Relaxed point defects in BaAlBO4 (Cm)

Each is one defect in a periodic cell, named by the atoms that it adds and removes. Nearby atoms may have rearranged, and its site needn't be the most stable one. Unless it was free, the lattice is the bulk crystal's, which may come from another functional.

Co in place of one Al atom (Al7B8Ba8CoO32, atomic moments summing to 3.9 μB), relaxed in r2SCAN:
56
Lattice="-5.7348 0 8.2793 -8.806 -5.2038 0.0031 8.806 -5.2038 -0.0031" pbc="T T T"
Ba -8.783 -5.204 0.006
Ba -0.013 -5.212 0.018
O -4.554 -5.205 0.859
B -3.065 -5.18 0.917
O -0.154 -7.771 0.99
B 1.325 -7.796 0.972
O 4.28 -5.196 1.002
B 5.76 -5.193 0.985
O -0.189 -2.68 0.958
B 1.288 -2.614 0.973
O 1.87 -6.582 1.606
O -2.566 -6.389 1.601
O -2.599 -3.988 1.645
O 1.875 -3.797 1.625
O -2.538 -9.193 1.682
O -7.146 -6.613 1.744
O -7.012 -3.757 1.745
O -2.528 -1.187 1.684
Al -1.578 -7.777 1.995
Co -5.96 -5.236 2.047
Al 2.846 -5.196 1.99
Al -1.582 -2.612 2.002
O -1.123 -7.69 3.672
O 3.288 -5.211 3.669
O -1.106 -2.677 3.675
O -5.374 -5.418 3.767
Ba -2.781 -5.193 4.128
Ba -2.883 -10.4 4.157
Ba -7.265 -7.814 4.171
Ba 1.527 -7.795 4.161
B -1.492 -7.773 5.098
O -7.333 -5.185 5.138
B 2.911 -5.218 5.093
B -1.474 -2.608 5.103
O -2.964 -7.784 5.199
B -5.864 -5.258 5.158
O 1.441 -5.203 5.18
O -2.944 -2.589 5.201
O -9.721 -6.598 5.731
O -9.739 -3.794 5.706
O -5.33 -9.237 5.767
O -0.947 -6.599 5.814
O -5.307 -4.039 5.776
O -0.936 -3.791 5.809
O -5.367 -1.226 5.753
O -5.423 -6.444 5.914
Al -8.78 -5.187 6.112
Al -4.402 -7.827 6.176
Al 0.019 -5.198 6.176
Al -4.394 -2.606 6.161
O -8.349 -5.15 7.796
O -3.961 -7.906 7.857
O 0.463 -5.195 7.857
O -3.983 -2.514 7.855
Ba -1.339 -7.785 8.257
Ba -1.342 -2.612 8.255

Co in place of one Al atom (Al7B8Ba8CoO32, charge +2, atomic moments summing to 3.9 μB), loosely relaxed in r2SCAN:
56
Lattice="-5.7348 0 8.2793 -8.806 -5.2038 0.0031 8.806 -5.2038 -0.0031" pbc="T T T"
Ba 8.736 -5.209 -0.001
B 1.321 -7.731 0.945
O -4.624 -5.206 0.91
B 1.32 -2.687 0.936
O -0.137 -7.758 1.001
B -2.973 -5.199 0.98
B 5.774 -5.202 0.978
O -0.139 -2.665 0.997
O 4.303 -5.208 1.072
O -2.486 -9.203 1.633
O -2.57 -6.394 1.648
O -2.474 -1.199 1.626
O -7.034 -6.607 1.664
O 1.883 -6.605 1.663
O -2.581 -4.008 1.661
O -7.02 -3.799 1.683
O 1.889 -3.804 1.659
Al -1.564 -7.787 2.013
Co -5.994 -5.211 1.971
Al 2.86 -5.207 2.032
Al -1.561 -2.619 2.015
O -1.105 -7.763 3.677
O -5.556 -5.241 3.672
O 3.285 -5.213 3.712
O -1.095 -2.639 3.678
Ba 5.938 -5.201 4.116
Ba 1.503 -7.772 4.194
Ba -2.857 -5.202 4.206
Ba 1.514 -2.629 4.185
B -1.492 -7.805 5.092
B 2.908 -5.209 5.13
B -1.49 -2.6 5.092
O -2.96 -7.83 5.174
B -5.873 -5.211 5.185
O 1.433 -5.191 5.193
O -2.956 -2.555 5.168
O -7.309 -5.184 5.268
O -5.271 -4.02 5.734
O -9.732 -3.798 5.743
O -5.366 -9.217 5.812
O -9.709 -6.62 5.752
O -0.968 -6.605 5.775
O -5.307 -6.41 5.76
O -0.989 -3.812 5.772
O -5.39 -1.213 5.811
Al -8.809 -5.201 6.148
Al -0.018 -5.201 6.144
Al -4.379 -7.832 6.163
Al -4.378 -2.581 6.153
O 0.389 -5.197 7.827
O -3.966 -2.63 7.846
O -3.962 -7.794 7.856
O -8.418 -5.186 7.851
Ba -1.314 -7.75 8.222
Ba -5.725 -5.212 8.238
Ba -1.317 -2.661 8.224

Co in place of one Al atom (Al7B8Ba8CoO32, charge -2, atomic moments summing to 2.3 μB), loosely relaxed in r2SCAN:
56
Lattice="-5.7348 0 8.2793 -8.806 -5.2038 0.0031 8.806 -5.2038 -0.0031" pbc="T T T"
Ba 0.005 -5.262 0.04
Ba -8.713 -5.173 0.036
Ba -4.528 -2.767 0.099
Ba 4.356 -2.604 0.069
O -4.453 -5.333 0.798
B 1.362 -7.748 0.944
B -3.026 -5.304 0.87
O -0.244 -2.73 0.888
O -0.127 -7.842 1.028
B 5.746 -5.275 0.97
O 4.265 -5.226 1.01
B 1.224 -2.536 0.999
O -6.804 -3.682 1.476
O -2.454 -6.468 1.618
O -2.554 -4.082 1.585
O 1.871 -3.755 1.561
O -2.493 -9.296 1.675
O 1.813 -6.508 1.683
O -2.605 -1.285 1.693
O -7.37 -6.582 1.825
Al -1.541 -7.88 2.026
Al 2.831 -5.132 1.992
Al -1.6 -2.683 1.972
Co -5.839 -5.473 2.181
O -1.071 -7.924 3.704
O 3.284 -5.069 3.668
O -1.163 -2.763 3.66
O -5.369 -4.621 3.868
Ba -2.924 -5.281 4.039
Ba -7.195 -2.636 4.029
Ba -7.238 -7.73 4.128
Ba -2.877 -0.055 4.175
B -1.482 -7.876 5.128
O -7.356 -5.157 5.113
B 2.909 -5.133 5.099
B -1.49 -2.704 5.107
O -2.962 -7.84 5.166
O 1.452 -5.24 5.196
B -5.858 -4.997 5.16
O -2.966 -2.66 5.255
O -9.689 -6.682 5.696
O -5.282 -6.268 5.672
O -5.23 -1.091 5.713
O -5.417 -9.11 5.802
O -0.921 -6.7 5.797
O -9.839 -3.9 5.83
O -0.966 -3.887 5.802
Al -4.422 -7.711 6.098
Al -8.777 -5.25 6.117
O -5.516 -3.881 6.092
Al 0.011 -5.282 6.173
Al -4.414 -2.54 6.225
O -4.038 -7.546 7.778
O -8.243 -5.328 7.76
O 0.461 -5.282 7.856
O -3.979 -2.318 7.897

Co in place of one Al atom (Al7B8Ba8CoO32, charge -4, atomic moments summing to 1.8 μB), loosely relaxed in r2SCAN:
56
Lattice="-5.7348 0 8.2793 -8.806 -5.2038 0.0031 8.806 -5.2038 -0.0031" pbc="T T T"
Ba -0.094 -5.239 0.012
Ba -4.414 -7.716 0.108
Ba -4.676 -2.923 0.062
O -0.272 -2.58 0.698
B 5.668 -5.334 0.854
O 4.168 -5.23 0.881
B 1.19 -2.548 0.923
O -0.23 -7.845 0.958
B 1.265 -7.725 0.955
B -2.881 -5.188 1.241
O -6.915 -3.638 1.532
O -2.75 -1.419 1.515
O -2.551 -9.398 1.631
O 1.696 -3.797 1.572
O -7.395 -6.59 1.749
O -2.538 -6.566 1.675
O 1.675 -6.477 1.68
O -4.113 -4.74 1.748
O -1.854 -4.301 1.806
Al 2.764 -5.133 1.93
Al -1.511 -2.595 1.938
Al -1.605 -7.976 2
Co -5.766 -5.714 1.982
O 3.313 -5.185 3.584
O -1.086 -2.313 3.618
O -1.091 -8.095 3.652
O -5.66 -4.776 3.89
Ba -7.22 -2.725 4.017
Ba -7.153 -7.661 4.09
Ba -3.088 -5.268 4.127
Ba -11.672 -5.222 4.205
B 2.895 -5.194 5.003
B -1.442 -2.582 5.045
B -1.435 -7.867 5.083
O 1.448 -5.217 5.076
O -2.904 -7.847 5.199
B -5.858 -5.083 5.238
O -2.931 -2.579 5.154
O -0.891 -6.63 5.597
O -5.244 -6.378 5.649
O -7.305 -5.196 5.551
O -0.936 -3.849 5.553
O -5.406 -9.161 5.677
O -5.341 -1.2 5.652
O -9.672 -6.67 5.837
O -9.683 -3.796 5.834
Al 0.004 -5.224 6.049
Al -4.382 -7.814 6.101
O -5.254 -3.995 6.065
Al -4.341 -2.527 6.189
Al -8.843 -5.221 6.306
O 0.412 -5.255 7.746
O -4.116 -7.53 7.789
O -3.915 -2.435 7.864
O -8.579 -5.185 8.016
Ba -14.274 -5.143 8.222

Co in place of one Al atom (Al7B8Ba8CoO32, charge -3, atomic moments summing to 1.7 μB), loosely relaxed in r2SCAN:
56
Lattice="-5.7348 0 8.2793 -8.806 -5.2038 0.0031 8.806 -5.2038 -0.0031" pbc="T T T"
Ba 0.027 -5.16 0.015
Ba -4.429 -7.714 0.146
Ba -8.679 -5.085 0.128
Ba -4.529 -2.74 0.162
O -6.701 -6.582 0.845
B 1.457 -2.643 0.77
B -2.902 -5.285 0.917
O -0.024 -2.486 0.942
B 1.411 -7.658 0.952
B 5.776 -5.251 0.951
O -0.06 -7.793 1.147
O 4.311 -5.17 1.112
O -4.285 -5.143 1.058
O -6.691 -3.573 1.421
O -2.172 -4.102 1.465
O -2.56 -1.303 1.599
O -2.385 -9.322 1.66
O -2.379 -6.467 1.681
O 1.833 -6.41 1.688
O 1.921 -3.664 1.748
Al -1.448 -2.608 1.929
Al -1.507 -7.889 2.073
Al 2.874 -5.08 2.077
Co -6.011 -5.591 2.284
O -1.126 -2.581 3.639
O -1.133 -8.018 3.768
O 3.311 -5.163 3.766
O -5.567 -4.625 3.834
Ba 1.522 -7.856 3.946
Ba -3.096 -5.331 3.95
Ba -7.242 -7.728 4.124
Ba -2.869 -0.06 4.128
O -7.501 -5.243 5.124
B -6.034 -4.977 5.142
O -3.064 -2.755 5.06
B -1.562 -2.708 5.051
B -1.537 -7.891 5.192
O -3.01 -7.825 5.217
B 2.929 -5.163 5.2
O 1.486 -5.365 5.276
O -5.333 -6.186 5.698
O -0.997 -3.904 5.671
O -5.499 -9.061 5.847
O -9.912 -6.685 5.782
O -0.939 -6.714 5.803
O -9.915 -3.914 5.933
O -5.096 -1.031 5.901
O -5.798 -3.778 5.975
Al -4.485 -7.658 6.114
Al -0.025 -5.271 6.146
Al -4.457 -2.654 6.133
Al -8.884 -5.308 6.16
O -3.942 -3.18 7.708
O -4.081 -7.43 7.78
O -8.273 -5.498 7.766
O 0.404 -5.215 7.827

Co in place of one Al atom (Al7B8Ba8CoO32, charge -1, atomic moments summing to 2.9 μB), loosely relaxed in r2SCAN:
56
Lattice="-5.7348 0 8.2793 -8.806 -5.2038 0.0031 8.806 -5.2038 -0.0031" pbc="T T T"
Ba -4.461 -7.768 0.015
Ba -8.74 -5.201 0.043
Ba 0.03 -5.233 -0.001
O -4.531 -5.185 0.725
O -0.204 -7.708 0.945
B -3.09 -5.167 0.876
O -0.215 -2.717 0.941
B 1.278 -7.839 1.013
O 4.28 -5.208 0.996
B 5.758 -5.183 0.983
B 1.27 -2.603 0.976
O 1.881 -6.612 1.61
O -2.595 -6.374 1.597
O 1.879 -3.82 1.594
O -2.562 -9.177 1.693
O -7.185 -6.647 1.738
O -2.639 -3.971 1.656
O -2.514 -1.171 1.689
O -7.208 -3.778 1.822
Al -1.597 -7.75 1.981
Co -5.935 -5.203 2.038
Al 2.839 -5.216 1.981
Al -1.59 -2.618 2.001
O -1.148 -7.666 3.668
O 3.297 -5.21 3.658
O -1.095 -2.673 3.678
O -5.303 -5.46 3.822
Ba -7.207 -7.758 4.127
Ba -2.805 -5.194 4.101
Ba -2.863 -10.378 4.173
Ba -7.282 -2.641 4.156
B -1.479 -7.762 5.105
O -7.308 -5.19 5.127
B 2.913 -5.22 5.084
B -1.464 -2.598 5.109
B -5.821 -5.286 5.153
O 1.443 -5.175 5.167
O -2.939 -2.557 5.196
O -2.947 -7.785 5.251
O -9.703 -6.589 5.739
O -9.699 -3.787 5.686
O -5.391 -1.245 5.731
O -5.295 -9.259 5.76
O -0.923 -6.595 5.818
O -5.284 -4.054 5.795
O -0.955 -3.785 5.824
O -5.429 -6.466 5.971
Al -8.742 -5.184 6.116
Al -4.398 -2.609 6.149
Al -4.399 -7.843 6.217
Al 0.029 -5.18 6.178
O -8.262 -5.112 7.785
O -4.005 -2.514 7.84
O -3.963 -7.987 7.895
O 0.474 -5.18 7.86
Ba -1.371 -7.814 8.266

Co in place of one Al atom (Al7B8Ba8CoO32, charge +1, atomic moments summing to 4.8 μB), loosely relaxed in r2SCAN:
56
Lattice="-5.7348 0 8.2793 -8.806 -5.2038 0.0031 8.806 -5.2038 -0.0031" pbc="T T T"
O -4.556 -5.222 0.938
B -3.011 -5.181 0.94
B 1.312 -2.666 0.937
O -0.147 -7.807 0.999
B 1.313 -7.77 0.963
O 4.276 -5.241 1.03
B 5.754 -5.19 0.982
O -0.15 -2.683 0.988
O -2.522 -6.376 1.599
O 1.903 -3.802 1.638
O -2.472 -1.171 1.644
O -2.568 -9.179 1.67
O -7.049 -6.616 1.673
O 1.845 -6.603 1.66
O -2.599 -3.981 1.652
O -6.993 -3.792 1.719
Al -1.578 -7.79 2
Co -5.971 -5.226 2.018
Al 2.848 -5.218 2.019
Al -1.569 -2.608 2.005
O -1.13 -7.733 3.672
O -5.457 -5.338 3.715
O 3.292 -5.23 3.695
O -1.099 -2.668 3.674
Ba -2.864 -10.378 4.146
Ba 1.504 -7.761 4.189
Ba -2.804 -5.187 4.154
Ba 1.536 -2.617 4.169
B -1.494 -7.784 5.096
B 2.911 -5.214 5.115
B -1.487 -2.601 5.094
O -2.96 -7.75 5.209
O -7.339 -5.153 5.18
B -5.891 -5.235 5.178
O 1.439 -5.151 5.193
O -2.956 -2.54 5.177
O -9.695 -6.625 5.747
O -5.272 -4.052 5.748
O -9.771 -3.806 5.727
O -5.302 -9.248 5.79
O -0.908 -6.616 5.789
O -5.42 -6.446 5.845
O -1.002 -3.812 5.795
O -5.422 -1.239 5.794
Al -8.804 -5.19 6.124
Al -4.397 -2.599 6.142
Al -4.398 -7.821 6.176
Al 0.001 -5.185 6.161
O 0.42 -5.159 7.844
O -8.382 -5.137 7.813
O -3.976 -2.594 7.834
O -3.96 -7.838 7.866
Ba -1.307 -7.772 8.234
Ba -1.326 -2.651 8.246
Ba -5.74 -5.225 8.273
Ba 3.042 -5.222 8.263
